Relaxed point defects in Ca2Hf3O8 (C2/m)

Each is one defect in a periodic cell, named by the atoms that it adds and removes. Nearby atoms may have rearranged, and its site needn't be the most stable one. Unless it was free, the lattice is the bulk crystal's, which may come from another functional.

One interstitial Cu atom (Ca10CuHf15O40, atomic moments summing to 0.7 μB), loosely relaxed in r2SCAN:
66
Lattice="-7.5706 -3.2247 5.0289 9.3758 0 5.0158 -5.6488 9.674 0.0044" pbc="T T T"
O -1.362 1.427 0.416
Ca -3.469 6.438 0.771
Cu -3.596 2.541 1.903
O -5.348 3.317 2.04
O 0.302 0.018 2.057
O 0.269 3.209 2.141
O -5.33 6.435 2.187
Hf -1.092 1.703 2.459
Hf -0.906 4.789 2.509
Hf -6.657 4.946 2.496
Hf -6.607 7.979 2.497
Hf -0.976 8.159 2.474
O 3.374 0.005 2.79
O -7.926 6.468 2.813
O 3.346 3.239 2.905
O -2.261 6.478 2.932
O -2.27 -0.084 2.95
O -2.256 3.382 3.038
Ca 1.503 0.019 4.217
Ca -9.776 6.463 4.234
Ca 1.539 6.485 4.221
O 5.13 1.841 4.435
O -6.124 -1.832 4.473
O -0.479 -1.409 4.488
O -0.543 1.419 4.455
O -6.157 1.821 4.481
Ca -4.204 3.269 4.51
O -6.195 4.647 4.496
O 5.12 4.651 4.462
O -0.454 5.091 4.491
O -0.496 7.874 4.455
Hf 3.661 3.25 4.931
Hf -1.928 -0.011 4.994
Hf -7.629 3.219 4.974
Hf -13.201 6.444 5.028
Hf -1.922 6.477 4.997
O -3.37 -1.411 5.522
O -3.379 1.385 5.533
O -9.033 1.806 5.548
O 2.302 1.816 5.523
O -9.03 4.632 5.518
O 2.259 4.65 5.51
O -3.364 5.091 5.55
O -3.363 7.873 5.523
O 2.307 8.259 5.521
Ca 0.255 3.22 5.745
Ca -5.407 -0.021 5.767
Ca 5.927 -0.023 5.752
Ca -5.384 6.463 5.774
O -1.591 0.002 7.067
O -7.23 3.243 7.054
O -1.584 6.451 7.068
O 4.048 -0.06 7.182
O -1.594 3.226 7.169
O -7.25 6.46 7.184
Hf -2.897 -1.706 7.496
Hf 2.737 -1.54 7.511
Hf 2.81 1.498 7.499
Hf -2.88 1.708 7.496
Hf -2.874 4.766 7.524
O 1.481 0.023 7.825
O -4.188 3.233 7.767
O 1.456 3.215 7.936
O -4.188 6.434 7.964
Ca -0.39 0.002 9.207
O -2.401 5.021 9.502

One interstitial Cu atom (Ca20CuHf30O80, charge +1), relaxed in r2SCAN:
131
Lattice="7.454 0 10.0402 -3.8436 6.4493 10.049 -1.9218 -12.8987 5.0245" pbc="T T T"
O 0.345 0.007 2.058
Hf -0.951 -1.714 2.511
Ca 1.527 0.008 4.28
O -0.498 -7.871 4.488
O -0.501 -5.049 4.497
O -0.485 -1.404 4.495
O -0.496 1.416 4.479
O 2.291 -1.798 5.562
Ca 0.266 -3.226 5.789
O -1.594 -6.486 7.081
O -1.57 -0.003 7.079
O -1.612 -9.681 7.206
O -1.593 -3.235 7.21
O -1.578 3.218 7.204
O 4.078 0.013 7.278
Hf -2.85 -11.242 7.511
Hf -2.872 -8.134 7.514
Hf 2.757 -4.927 7.533
Hf -2.88 -1.704 7.53
Hf 2.768 -1.524 7.546
Hf -2.872 1.694 7.53
Hf -2.866 4.744 7.528
Hf 2.795 1.535 7.58
O 1.463 -6.447 7.852
O 1.505 0.022 7.924
O 1.45 -9.675 7.994
O 1.46 -3.216 7.976
Ca -0.393 -6.459 9.28
Ca 5.268 -3.245 9.255
Ca -0.398 -0.007 9.287
O 3.227 -8.267 9.531
O -2.435 -7.894 9.503
O -2.407 -5.061 9.505
O 3.231 -4.646 9.516
O 3.252 -1.848 9.519
O -2.408 -1.409 9.515
O -2.411 1.414 9.516
O -2.405 5.033 9.513
O 3.273 1.894 9.652
Hf 1.8 -3.24 10.041
Hf 1.808 -9.681 10.053
O 0.393 -11.106 10.634
O 0.365 -8.277 10.574
O 0.373 -4.641 10.568
O 0.378 -1.819 10.565
O 6.043 -1.428 10.556
O 0.345 1.837 10.571
Ca -1.643 -9.686 10.81
Ca 4.006 -6.452 10.804
Ca -1.638 -3.232 10.792
Ca 4.018 -0.113 10.801
Ca -1.685 3.223 10.826
O 2.15 -9.663 12.135
O -3.487 -6.457 12.097
O 2.148 -3.219 12.111
O -3.493 0.003 12.108
O 2.109 3.264 12.12
O 2.139 -6.442 12.243
O -3.481 -3.23 12.229
O 2.129 0.014 12.216
O -3.508 3.213 12.254
Hf 0.848 -7.949 12.549
Hf -4.772 -4.755 12.537
Hf 6.488 -4.757 12.547
Hf -4.767 -1.701 12.537
Hf 0.841 -4.911 12.561
Hf 0.845 -1.526 12.551
Hf 0.819 1.517 12.562
O 5.23 -9.677 12.804
O -0.453 -6.44 12.868
O 5.202 -3.224 12.868
O -0.456 0.001 12.875
O -0.474 -9.679 12.997
O 5.193 -6.464 12.981
O -0.457 -3.217 12.999
O 5.196 -0.012 12.979
O -0.469 3.234 13.004
Ca 3.428 -9.628 14.166
Ca -2.317 -6.417 14.292
Ca 3.335 -3.225 14.298
Ca -2.32 -0.001 14.309
Ca 3.279 3.237 14.427
O 1.257 -8.238 14.549
O -4.326 -5.04 14.532
O 1.308 -4.625 14.547
O 1.314 -1.807 14.539
O 1.302 1.822 14.545
O 1.291 4.648 14.564
Hf -0.253 -9.603 15.018
Hf 5.526 -6.457 15.04
Hf -0.12 -3.211 15.07
Hf 5.526 -0.006 15.056
Hf -0.144 3.224 15.075
O 4.128 -11.49 15.544
O -1.609 -8.227 15.61
O 4.086 -7.871 15.566
O 4.099 -5.05 15.579
O -1.55 -4.625 15.598
O -1.556 -1.811 15.601
O 4.103 -1.412 15.581
O 4.098 1.401 15.584
O -1.565 1.82 15.593
Ca 2.062 -6.436 15.83
Ca -3.57 -3.225 15.835
Ca 2.073 -0.006 15.839
Cu 2.01 -10.21 16.476
O 0.221 -3.217 17.143
O 0.221 3.225 17.135
O 0.196 -6.449 17.266
O 0.207 0 17.263
Hf -1.117 -7.942 17.616
Hf -1.075 -4.905 17.584
Hf 4.565 -4.752 17.564
Hf -1.086 -1.522 17.59
O 3.21 -9.698 17.865
O -2.387 -6.419 17.927
O 3.281 -3.23 17.889
O 3.285 3.222 17.865
O 3.261 -6.465 18.004
O 3.274 -0.001 18.011
Ca 1.418 -3.221 19.325
O -0.606 -4.63 19.578
Hf 3.608 -6.457 20.07
Hf 3.613 0.003 20.076
O 2.171 -7.853 20.614
O 2.19 -5.046 20.595
O 2.191 -1.407 20.599
O 2.182 1.409 20.608
Ca 0.158 -6.435 20.874
O 1.363 -6.449 23.029
Hf 1.698 -6.459 25.084

One interstitial Cu atom (Ca20CuHf30O80, charge +2, atomic moments summing to 1 μB), relaxed in r2SCAN:
131
Lattice="7.454 0 10.0402 -3.8436 6.4493 10.049 -1.9218 -12.8987 5.0245" pbc="T T T"
O 0.328 0.069 2.039
Hf -0.957 -4.743 2.51
Hf -0.946 -1.7 2.523
Ca 1.561 -0.007 4.294
O -0.496 -7.865 4.486
O -0.496 -5.042 4.502
O -0.455 -1.392 4.497
O -0.488 1.429 4.534
Hf -1.926 -0.025 5.049
O 2.326 -1.809 5.541
Ca 0.275 -3.23 5.79
O -1.599 -6.5 7.084
O -1.562 -0.006 7.103
O -1.614 -9.672 7.24
O -1.59 -3.238 7.223
O 4.087 0.001 7.265
O -1.577 3.256 7.255
Hf 2.77 -4.935 7.516
Hf 2.78 -1.541 7.533
Hf -2.858 1.705 7.547
Hf -2.886 4.76 7.546
Hf -2.805 -11.239 7.602
Hf -2.876 -1.706 7.555
Hf 2.805 1.513 7.556
O 1.467 -6.45 7.83
O 1.517 0.007 7.911
O 1.454 -9.685 7.983
O 1.47 -3.228 7.956
Ca -0.387 -6.466 9.265
Ca 5.268 -3.254 9.253
Ca -0.388 -0.013 9.289
O 3.225 -8.268 9.525
O -2.461 -7.914 9.505
O -2.404 -5.074 9.509
O 3.234 -4.663 9.5
O 3.257 -1.886 9.5
O -2.404 -1.404 9.531
O -2.398 1.426 9.53
O -2.473 5.1 9.557
O 3.259 1.863 9.673
Hf 1.81 -9.679 10.037
Hf 1.794 -3.267 10.027
Hf -3.833 0.018 10.038
O 0.405 -11.121 10.628
O 0.357 -8.285 10.565
O 0.371 -4.66 10.564
O 0.386 -1.835 10.555
O 6.022 -1.39 10.567
O 0.358 1.838 10.569
Ca -1.647 -9.671 10.837
Ca 4.014 -6.451 10.8
Ca -1.636 -3.241 10.787
Ca 3.983 -0.221 10.825
Ca -1.677 3.236 10.835
O 2.307 3.183 12.035
O 2.146 -9.672 12.118
O -3.505 -6.441 12.121
O 2.152 -3.236 12.1
O -3.484 0.021 12.115
O 2.14 -6.456 12.239
O -3.472 -3.224 12.233
O 2.149 -0.019 12.216
O -3.497 3.234 12.261
Hf 0.841 -7.949 12.533
Hf -4.777 -4.733 12.524
Hf -4.744 -1.679 12.529
Hf 0.849 -1.552 12.543
Hf 0.851 1.491 12.548
Hf 0.841 -4.922 12.559
O 5.23 -9.646 12.753
O -0.458 -6.451 12.88
O 5.212 -3.202 12.872
O -0.433 -0.002 12.861
O -0.467 -9.702 12.981
O 5.198 -6.452 12.983
O -0.454 -3.229 12.992
O 5.207 -0.006 13.016
O -0.38 3.228 12.97
Ca 3.444 -9.524 14.062
Ca -2.333 -6.397 14.305
Ca 3.338 -3.227 14.302
Ca -2.304 -0.001 14.304
Ca 3.306 3.227 14.439
O 1.283 -8.27 14.526
O 1.31 -4.63 14.541
O 1.317 -1.817 14.535
O 1.337 1.812 14.526
O 1.34 4.634 14.539
O -4.407 -4.984 14.551
Hf 5.488 -12.864 15.021
Hf -0.26 -9.61 14.985
Hf 5.534 -6.447 15.036
Hf -0.117 -3.214 15.064
Hf -0.108 3.212 15.064
O -1.583 -8.233 15.611
O 4.084 -7.872 15.561
O 4.102 -5.048 15.585
O -1.561 -4.623 15.595
O -1.55 -1.815 15.593
O 4.111 -1.417 15.599
O 4.125 1.407 15.601
O -1.536 1.818 15.568
O 3.89 -11.377 15.661
Ca 2.07 -6.437 15.81
Ca -3.572 -3.204 15.846
Ca 2.084 -0.012 15.842
Cu 2.15 -10.364 16.362
O 0.222 -3.227 17.137
O 0.241 3.214 17.118
O 0.222 -6.439 17.248
O 0.217 -0.011 17.255
Hf 4.576 -8.115 17.547
Hf -1.07 -7.931 17.609
Hf -1.062 -4.901 17.575
Hf 4.561 -4.748 17.57
Hf -1.079 -1.523 17.58
O 3.167 -9.714 17.827
O -2.353 -6.455 17.925
O 3.283 -3.23 17.905
O 3.287 3.227 17.881
O 3.258 -6.471 18.009
O 3.286 0.012 18.019
Ca 1.42 -3.214 19.333
O -0.607 -4.633 19.57
Hf 3.608 -6.459 20.076
O 2.17 -7.851 20.639
O 2.192 -5.044 20.592
O 2.201 -1.391 20.595
O 2.19 1.423 20.617
Ca 0.162 -6.432 20.863
O 1.324 -6.41 23.039

One interstitial Zn atom (Ca10Hf15O40Zn, charge -2), loosely relaxed in r2SCAN:
66
Lattice="-7.5706 -3.2247 5.0289 9.3758 0 5.0158 -5.6488 9.674 0.0044" pbc="T T T"
Hf -5.623 9.63 0.045
O -1.361 1.333 0.423
Ca -3.421 6.332 0.772
Zn -3.337 2.952 1.852
O 0.172 3.229 2.01
O -5.348 3.285 1.975
O 0.32 -0.061 2.074
O -5.331 6.384 2.127
Hf -1.173 1.706 2.526
Hf -1.09 4.713 2.507
Hf -6.657 4.894 2.483
Hf -6.589 7.924 2.488
Hf -0.969 8.141 2.488
O 3.378 -0.002 2.792
O -7.924 6.42 2.811
O 3.324 3.213 2.877
O -2.273 -0.197 2.982
O -2.283 6.514 2.96
O -1.835 3.274 3.758
Ca 1.512 -0.04 4.222
Ca -9.761 6.431 4.237
Ca 1.518 6.48 4.182
O 5.063 4.65 4.422
O -6.111 -1.866 4.501
O -0.467 -1.526 4.494
O -0.448 1.221 4.483
O -6.084 1.821 4.49
O 5.08 1.831 4.481
Ca -4.068 3.204 4.512
O -6.104 4.657 4.461
O -0.403 5.223 4.496
O -0.513 7.95 4.491
Hf 3.603 3.247 4.912
Hf -1.9 -0.11 5
Hf -7.541 3.227 5.027
Hf -1.878 6.497 5.026
O -8.966 1.909 5.395
O -3.353 1.289 5.534
O 2.291 1.786 5.518
O 2.212 4.631 5.481
O -8.971 4.664 5.525
O 2.316 8.208 5.519
O -3.361 -1.48 5.552
Ca 0.113 3.216 5.553
O -3.339 5.106 5.566
O -3.379 7.868 5.572
Ca -5.421 -0.039 5.775
Ca -5.355 6.411 5.799
Ca 5.944 0.049 5.854
O -1.579 -0.041 7.097
O -7.245 3.247 7.086
O -1.581 3.199 7.146
O -1.572 6.45 7.099
O 4.038 -0.083 7.188
O -7.225 6.45 7.224
Hf -2.875 -1.726 7.535
Hf 2.832 1.519 7.515
Hf -2.862 1.678 7.472
Hf -2.86 4.749 7.53
Hf 2.723 -1.54 7.55
O -4.182 3.21 7.708
O 1.498 0.026 7.883
O 1.509 3.202 7.954
O -4.171 6.393 7.983
Ca -0.352 0.027 9.313
O -2.371 4.975 9.5

One interstitial Zn atom (Ca10Hf15O40Zn, charge -1, atomic moments summing to 0.6 μB), loosely relaxed in r2SCAN:
66
Lattice="-7.5706 -3.2247 5.0289 9.3758 0 5.0158 -5.6488 9.674 0.0044" pbc="T T T"
Hf -5.618 9.625 0.022
O -1.366 1.32 0.41
Ca -3.429 6.368 0.772
Zn -3.312 3.207 1.808
O -5.325 3.197 2.033
O 0.17 3.207 2.037
O 0.317 -0.042 2.07
O -5.327 6.41 2.149
Hf -1.094 1.683 2.506
Hf -1.098 4.729 2.513
Hf -6.634 4.903 2.496
Hf -6.608 7.931 2.487
Hf -0.96 8.142 2.495
O 3.38 -0.009 2.779
O -7.915 6.412 2.814
O 3.318 3.197 2.894
O -2.282 -0.103 2.954
O -2.275 6.517 2.971
O -1.924 3.207 3.681
Ca 1.521 -0.052 4.215
Ca -9.753 6.418 4.249
Ca 1.532 6.457 4.195
O 5.072 4.626 4.446
O -6.102 -1.864 4.499
O -0.492 -1.502 4.485
O -0.427 1.238 4.475
O -6.121 1.806 4.495
O 5.083 1.799 4.457
O -6.106 4.644 4.481
O -0.416 5.179 4.475
O -0.492 7.928 4.495
Ca -4.125 3.216 4.558
Hf 3.619 3.201 4.917
Hf -1.903 -0.073 5
Hf -7.556 3.225 5.032
Hf -1.879 6.493 5.028
O -8.955 1.864 5.444
O -3.352 -1.466 5.527
O -3.372 1.303 5.549
O 2.257 1.79 5.526
O -8.98 4.647 5.536
O 2.264 4.617 5.509
O 2.318 8.21 5.517
Ca 0.129 3.208 5.587
O -3.334 5.101 5.565
O -3.347 7.874 5.567
Ca -5.419 -0.039 5.77
Ca 5.942 0.054 5.793
Ca -5.349 6.437 5.798
O -1.585 -0.034 7.084
O -7.251 3.225 7.092
O -1.55 6.451 7.096
O 4.043 -0.003 7.21
O -1.588 3.187 7.153
O -7.225 6.447 7.215
Hf -2.885 -1.729 7.504
Hf 2.78 -1.543 7.542
Hf 2.733 1.513 7.528
Hf -2.871 1.671 7.497
Hf -2.852 4.747 7.526
O -4.179 3.215 7.723
O 1.478 -0.025 7.864
O 1.488 3.219 7.961
O -4.151 6.409 7.974
Ca -0.36 -0.028 9.267
O -2.37 4.975 9.496

One interstitial Zn atom (Ca20Hf30O80Zn, charge +2), loosely relaxed in r2SCAN:
131
Lattice="7.454 0 10.0402 -3.8436 6.4493 10.049 -1.9218 -12.8987 5.0245" pbc="T T T"
O 0.325 0.016 2.059
Hf -0.946 -4.752 2.503
Ca 1.55 -0.013 4.241
O -0.461 -5.092 4.499
O -0.499 -1.398 4.487
O -0.476 1.427 4.489
O -0.554 -8.01 4.563
Zn -1.922 -9.665 5.023
Hf -1.909 -6.432 5.023
Hf -1.923 0.007 5.045
O 2.294 -1.824 5.538
Ca 0.29 -3.225 5.781
O -1.569 -9.676 7.057
O -1.587 -6.469 7.086
O -1.582 0.008 7.092
O -1.595 -3.241 7.183
O 4.024 0.014 7.214
O -1.594 3.233 7.237
Hf 2.777 -4.916 7.542
Hf -2.878 -1.705 7.526
Hf 2.753 -1.535 7.529
Hf 2.684 1.5 7.498
Hf -2.884 4.746 7.543
Hf -2.889 -8.128 7.571
O 1.428 -0.027 7.83
O 1.508 -6.466 7.857
O 1.525 -9.674 7.988
O 1.459 -3.234 7.975
Ca -0.364 -6.434 9.266
Ca 5.241 -3.222 9.284
Ca -0.404 -0.014 9.291
O -2.405 -7.867 9.524
O -2.424 -5.046 9.509
O 3.237 -4.625 9.532
O 3.224 -1.807 9.519
O -2.423 -1.423 9.517
O -2.43 1.405 9.536
O 3.158 1.804 9.5
O -2.402 5.103 9.531
O 3.257 -8.265 9.556
Hf 1.807 -9.674 10.048
Hf -3.844 -6.449 10.049
Hf 1.799 -3.221 10.045
Hf 7.442 -0.014 10.043
Hf 1.716 3.223 10.024
O 0.356 -11.081 10.541
O 0.357 -8.264 10.541
O 0.367 -4.631 10.571
O 0.363 -1.819 10.581
O 5.991 -1.351 10.566
O 0.325 1.815 10.574
Ca -1.663 -9.678 10.829
Ca 3.982 -6.435 10.831
Ca -1.64 -3.23 10.815
Ca 3.946 0.008 10.792
Ca -1.662 3.234 10.82
O 2.087 -9.675 12.107
O -3.507 -6.41 12.13
O 2.149 -3.229 12.113
O -3.501 -0.039 12.132
O 2.134 3.222 12.087
O 2.106 -6.466 12.24
O -3.539 -3.228 12.206
O 2.13 0.007 12.225
O -3.524 3.241 12.23
Hf 0.766 -7.951 12.524
Hf -4.78 -1.674 12.526
Hf 0.843 -4.911 12.554
Hf 6.478 -1.694 12.56
Hf 0.848 -1.523 12.56
Hf 0.836 1.527 12.56
O -0.488 -6.417 12.865
O 5.211 -3.237 12.881
O -0.446 -0.005 12.896
O -0.515 -9.672 12.978
O 5.187 -9.67 13.037
O 5.21 -6.464 13.007
O -0.447 -3.222 13.034
O 5.19 0.044 12.98
O -0.464 3.231 13.006
Ca 3.032 -9.677 14.188
Ca -2.292 -6.422 14.333
Ca 3.349 -3.233 14.294
Ca -2.265 -0.01 14.329
Ca 3.329 3.231 14.297
O 1.242 -8.256 14.525
O 1.35 -4.646 14.545
O 1.361 -1.815 14.545
O 1.323 1.819 14.538
O 1.32 4.63 14.549
O -4.408 -4.888 14.611
Hf -0.031 -3.221 15.097
Hf -0.111 3.221 15.073
O 4.177 -11.329 15.524
O 4.188 -8.017 15.524
O -1.585 -8.25 15.599
O 4.088 -5.105 15.583
O -1.473 -4.642 15.622
O -1.469 -1.803 15.621
O 4.118 -1.403 15.576
O 4.11 1.425 15.596
O -1.538 1.807 15.6
Ca 2.05 -6.471 15.811
Ca 2.09 0.014 15.825
Ca -3.267 -3.223 15.957
O 0.228 3.235 17.143
O 0.284 -3.226 17.167
O 0.252 -6.48 17.281
O 0.259 0.027 17.289
Hf 4.552 -11.222 17.612
Hf -1.078 -7.987 17.59
Hf -0.999 -4.944 17.622
Hf 4.572 -4.747 17.571
Hf -0.994 -1.503 17.623
Hf 4.565 1.707 17.587
O 3.31 -9.668 17.929
O -2.339 -6.43 17.907
O 3.283 -3.233 17.876
O 3.282 3.241 17.929
O 3.275 -6.491 18.006
O 3.27 -0.007 18.019
Ca 1.433 -3.221 19.315
O -0.586 -4.634 19.605
Hf 3.609 -0.005 20.067
O 2.192 -7.853 20.629
O 2.177 -5.031 20.615
O 2.167 -1.424 20.626
O 2.186 1.4 20.627
Ca 0.133 -6.465 20.878
Hf 2.66 -4.768 22.569
O 1.356 -6.426 23.053

One interstitial Zn atom (Ca20Hf30O80Zn), relaxed in r2SCAN:
131
Lattice="7.454 0 10.0402 -3.8436 6.4493 10.049 -1.9218 -12.8987 5.0245" pbc="T T T"
O 0.362 -0.039 2.07
Hf -0.955 -4.759 2.509
Ca 1.541 -0.043 4.271
O -0.439 -7.833 4.488
O -0.448 -5.026 4.487
O -0.487 -1.461 4.506
O -0.405 1.313 4.534
Hf -1.88 -6.435 5.045
Hf -1.898 -0.038 5.032
O 2.302 -1.829 5.547
Ca 0.282 -3.238 5.802
O -1.618 -6.457 7.108
O -1.56 -0.008 7.11
O -1.67 -9.644 7.199
O -1.558 -3.208 7.245
O 4.072 -0.005 7.2
O -1.589 3.232 7.194
Hf 2.78 -4.931 7.528
Hf -2.867 -4.737 7.545
Hf 2.781 -1.534 7.536
Hf 2.772 1.507 7.494
Hf -2.868 4.766 7.541
Hf -2.817 -11.24 7.58
Hf -2.867 -1.703 7.551
Hf -2.856 1.69 7.554
O 1.472 -6.441 7.84
O 1.482 -0.013 7.838
O 1.443 -9.658 7.962
O 1.484 -3.229 7.971
Ca -0.422 -6.468 9.242
Ca 5.274 -3.228 9.267
Ca -0.389 -0.027 9.272
O 3.232 -8.261 9.513
O -2.479 -7.849 9.491
O -2.38 -5.022 9.544
O 3.253 -4.638 9.514
O 3.249 -1.818 9.518
O -2.402 -1.405 9.54
O -2.411 1.415 9.532
O 3.196 1.819 9.496
O -2.42 5.045 9.529
Hf 1.696 3.193 9.93
Hf 1.8 -9.669 10.027
Hf 1.815 -3.237 10.037
Hf 7.439 0.008 10.041
Hf -3.83 -6.405 10.052
Hf -3.843 -0.006 10.054
O 0.391 -11.098 10.541
O 0.346 -8.273 10.535
O 0.387 -4.643 10.552
O 0.387 -1.825 10.557
O 6.02 -1.411 10.559
O 0.329 1.796 10.565
Ca -1.675 -9.679 10.745
Ca 4.01 -6.451 10.813
Ca -1.644 -3.218 10.817
Ca 4.007 0.006 10.817
Ca -1.674 3.226 10.83
O 2.13 -9.668 12.096
O -3.498 -6.429 12.134
O 2.153 -3.231 12.105
O -3.49 0 12.111
O 2.131 3.14 12.073
O 2.125 -6.457 12.227
O 2.133 -0.006 12.223
O -3.507 3.215 12.232
O -3.508 -3.219 12.25
Hf 0.82 -7.963 12.517
Hf 0.835 -4.923 12.54
Hf 0.854 -1.543 12.545
Hf -4.802 -4.735 12.572
Hf -4.798 -1.687 12.568
Hf 6.492 -1.717 12.551
Hf 0.825 1.493 12.561
O -0.509 -9.701 12.937
O 5.203 -9.661 12.872
O -0.468 -6.441 12.854
O 5.198 -3.24 12.857
O -0.453 -0.026 12.865
O 5.208 -6.436 12.995
O -0.463 -3.223 12.984
O 5.206 -0.048 13.015
O -0.444 3.223 12.991
Ca 3.342 -9.664 14.248
Ca -2.323 -6.43 14.307
Ca 3.349 -3.224 14.289
Ca -2.306 0.001 14.292
O 1.23 -8.275 14.492
O 1.306 -4.614 14.52
O 1.316 -1.817 14.535
O 1.317 4.631 14.532
O -4.35 -5.027 14.567
O 1.304 1.791 14.554
Ca 3.289 3.176 14.625
Hf -0.131 -3.215 15.054
Hf -0.129 3.217 15.061
O 4.225 -7.875 15.479
O 4.083 -11.481 15.628
O -1.574 -8.278 15.593
O 4.13 -5.016 15.584
O -1.574 -4.613 15.579
O -1.543 -1.801 15.587
O 4.119 -1.438 15.6
O 4.101 1.338 15.634
O -1.536 1.808 15.59
Ca 2.106 -6.37 15.797
Ca -3.61 -3.192 15.847
Ca 2.091 -0.041 15.851
Zn 1.929 -8.867 16.968
O 0.215 -3.223 17.124
O 0.243 3.221 17.126
O 0.175 -6.415 17.205
O 0.226 -0.007 17.263
Hf 4.411 -8.145 17.542
Hf -1.089 -7.947 17.575
Hf -1.099 -4.903 17.563
Hf -1.081 -1.517 17.573
O 3.283 3.225 17.841
O -2.378 -6.456 17.899
O 3.286 -3.21 17.906
O 3.28 -0.005 18.029
O 3.264 -6.311 18.052
O 3.308 -9.903 18.249
Ca 1.417 -3.222 19.315
O -0.615 -4.628 19.549
O 2.169 -7.809 20.639
O 2.17 -5.013 20.631
O 2.179 -1.409 20.615
O 2.186 1.41 20.603
Ca 0.17 -6.426 20.85
O 1.341 -6.439 23.055

One interstitial Zn atom (Ca20Hf30O80Zn, charge +1, atomic moments summing to 0.7 μB), relaxed in r2SCAN:
131
Lattice="7.454 0 10.0402 -3.8436 6.4493 10.049 -1.9218 -12.8987 5.0245" pbc="T T T"
O 0.336 0.008 2.069
Ca 1.52 -0.006 4.273
O -0.482 -7.853 4.492
O -0.487 -5.037 4.499
O -0.495 -1.419 4.499
O -0.484 1.391 4.512
Hf -1.914 -6.445 5.008
Hf -1.923 -0.02 5.032
O 2.286 -1.813 5.544
Ca 0.266 -3.224 5.793
O -1.597 -6.477 7.095
O -1.575 -0.003 7.101
O -1.635 -9.661 7.23
O -1.575 -3.211 7.233
O 4.062 -0.005 7.211
O -1.589 3.229 7.214
Hf 2.763 -4.924 7.531
Hf -2.868 -4.733 7.544
Hf -2.884 -1.698 7.547
Hf 2.762 -1.534 7.537
Hf 2.771 1.504 7.509
Hf -2.873 4.759 7.545
Hf -2.85 -11.24 7.55
Hf -2.87 1.695 7.554
O 1.471 -0.004 7.845
O 1.464 -6.44 7.851
O 1.444 -9.662 7.981
O 1.465 -3.224 7.976
Ca -0.391 -6.45 9.282
Ca 5.261 -3.224 9.265
Ca -0.403 -0.031 9.273
O 3.227 -8.257 9.524
O -2.435 -7.861 9.511
O -2.389 -5.037 9.531
O 3.24 -4.635 9.515
O 3.237 -1.817 9.518
O -2.414 -1.405 9.533
O -2.419 1.417 9.532
O 3.186 1.819 9.515
O -2.43 5.047 9.534
Hf 1.659 3.176 9.939
Hf 1.8 -9.663 10.043
Hf 1.808 -3.231 10.043
Hf -3.837 -6.424 10.053
O 0.372 -11.08 10.561
O 0.371 -8.251 10.587
O 0.383 -4.644 10.571
O 0.375 -1.824 10.563
O 6.015 -1.403 10.561
O 0.317 1.792 10.58
Ca -1.657 -9.671 10.792
Ca 4.002 -6.444 10.812
Ca -1.643 -3.221 10.811
Ca 3.987 -0.003 10.808
Ca -1.691 3.224 10.834
O 2.137 -9.675 12.118
O -3.494 -6.441 12.125
O 2.147 -3.224 12.112
O -3.5 0.007 12.117
O 2.139 3.17 12.086
O -3.498 -3.219 12.243
O 2.121 0 12.229
O 2.141 -6.452 12.271
O -3.518 3.228 12.25
Hf 6.489 -4.75 12.55
Hf 0.849 -7.963 12.562
Hf 0.836 -4.917 12.556
Hf -4.787 -4.741 12.559
Hf -4.788 -1.692 12.552
Hf 6.478 -1.705 12.551
Hf 0.844 -1.542 12.55
Hf 0.809 1.489 12.578
O 5.21 -9.669 12.835
O -0.444 -6.451 12.905
O 5.193 -3.226 12.868
O -0.462 -0.02 12.882
O -0.5 -9.682 12.959
O 5.192 -6.446 12.991
O -0.468 -3.224 12.993
O 5.188 -0.011 13.003
O -0.452 3.226 12.989
Ca 3.376 -9.7 14.19
Ca -2.325 -6.43 14.315
Ca 3.337 -3.211 14.294
Ca -2.324 0.001 14.307
O 1.308 -4.594 14.534
O 1.304 -1.807 14.541
O 1.304 4.633 14.536
O 1.276 -8.311 14.583
O -4.351 -5.027 14.556
O 1.291 1.803 14.559
Ca 3.255 3.189 14.594
Hf 5.512 -12.89 15.052
Hf -0.139 -3.203 15.061
Hf -0.151 3.226 15.065
O 4.145 -7.889 15.536
O 4.077 -11.47 15.6
O -1.584 -8.279 15.597
O 4.117 -5.027 15.589
O -1.567 -4.616 15.592
O -1.561 -1.803 15.599
O 4.102 -1.422 15.597
O 4.089 1.367 15.623
O -1.56 1.817 15.591
Ca 2.092 -6.313 15.806
Ca -3.591 -3.209 15.845
Ca 2.072 -0.027 15.854
Zn 1.925 -8.909 16.826
O 0.212 -3.221 17.133
O 0.225 3.227 17.125
O 0.181 -6.433 17.231
O 0.21 0 17.264
Hf 4.558 -8.109 17.566
Hf -1.121 -7.942 17.584
Hf -1.091 -4.898 17.576
Hf -1.087 -1.514 17.585
O 3.273 3.229 17.848
O -2.39 -6.44 17.903
O 3.281 -3.224 17.902
O 3.226 -9.767 18.023
O 3.278 -6.385 18.034
O 3.269 -0.002 18.028
Ca 1.412 -3.217 19.325
O -0.617 -4.625 19.566
Hf 3.604 0.002 20.092
O 2.175 -7.829 20.632
O 2.183 -5.027 20.614
O 2.176 -1.403 20.611
O 2.179 1.418 20.611
Ca 0.161 -6.431 20.855
O 1.343 -6.435 23.044
